Relaxed crystal structures

La2Ir5B2 (R-3m), relaxed in r2SCAN:
{"group": "R-3m", "cell": {"a": 5.547, "c": 31.901}, "sites": [["La", "6c", 0, 0, 0.0499], ["La", "6c", 0, 0, 0.1515], ["Ir", "3b", 0, 0, 0.5], ["B", "6c", 0, 0, 0.2836], ["B", "6c", 0, 0, 0.3816], ["Ir", "9e", 0.5, 0, 0], ["Ir", "18h", 0.4962, 0.5038, 0.0945]]}

La2Re7 (R-3m), relaxed in r2SCAN:
{"group": "R-3m", "cell": {"a": 5.36, "c": 40.813}, "sites": [["La", "6c", 0, 0, 0.0538], ["La", "6c", 0, 0, 0.1526], ["Re", "3b", 0, 0, 0.5], ["Re", "6c", 0, 0, 0.2806], ["Re", "6c", 0, 0, 0.3879], ["Re", "9e", 0.5, 0, 0], ["Re", "18h", 0.5013, 0.4987, 0.1091]]}

La2Os7 (R-3m), no spin, relaxed in r2SCAN:
{"group": "R-3m", "cell": {"a": 5.342, "c": 39.848}, "sites": [["La", "6c", 0, 0, 0.0517], ["La", "6c", 0, 0, 0.1504], ["Os", "3b", 0, 0, 0.5], ["Os", "6c", 0, 0, 0.2784], ["Os", "6c", 0, 0, 0.3887], ["Os", "9e", 0.5, 0, 0], ["Os", "18h", 0.4994, 0.5006, 0.1082]]}

La2Pt7 (R-3m), no spin, relaxed in r2SCAN:
{"group": "R-3m", "cell": {"a": 5.461, "c": 39.998}, "sites": [["La", "6c", 0, 0, 0.05], ["La", "6c", 0, 0, 0.1472], ["Pt", "3b", 0, 0, 0.5], ["Pt", "6c", 0, 0, 0.278], ["Pt", "6c", 0, 0, 0.3883], ["Pt", "9e", 0.5, 0, 0], ["Pt", "18h", 0.5016, 0.4984, 0.1107]]}

BaLaPt7 (R-3m), relaxed in r2SCAN:
{"group": "R-3m", "cell": {"a": 5.488, "c": 40.481}, "sites": [["La", "6c", 0, 0, 0.0514], ["Ba", "6c", 0, 0, 0.1493], ["Pt", "3b", 0, 0, 0.5], ["Pt", "6c", 0, 0, 0.2792], ["Pt", "6c", 0, 0, 0.3868], ["Pt", "9e", 0.5, 0, 0], ["Pt", "18h", 0.5002, 0.4998, 0.1079]]}

La2Pt6Au (R-3m), relaxed in r2SCAN:
{"group": "R-3m", "cell": {"a": 5.476, "c": 40.366}, "sites": [["La", "6c", 0, 0, 0.0493], ["La", "6c", 0, 0, 0.1473], ["Pt", "3b", 0, 0, 0.5], ["Pt", "6c", 0, 0, 0.2774], ["Au", "6c", 0, 0, 0.3893], ["Pt", "9e", 0.5, 0, 0], ["Pt", "18h", 0.5022, 0.4978, 0.1119]]}

La4Pt11Au3 (R-3m), relaxed in r2SCAN:
{"group": "R-3m", "cell": {"a": 5.497, "c": 40.448}, "sites": [["La", "6c", 0, 0, 0.0484], ["La", "6c", 0, 0, 0.1456], ["Au", "3b", 0, 0, 0.5], ["Pt", "6c", 0, 0, 0.2777], ["Au", "6c", 0, 0, 0.3892], ["Pt", "9e", 0.5, 0, 0], ["Pt", "18h", 0.5029, 0.4971, 0.1114]]}
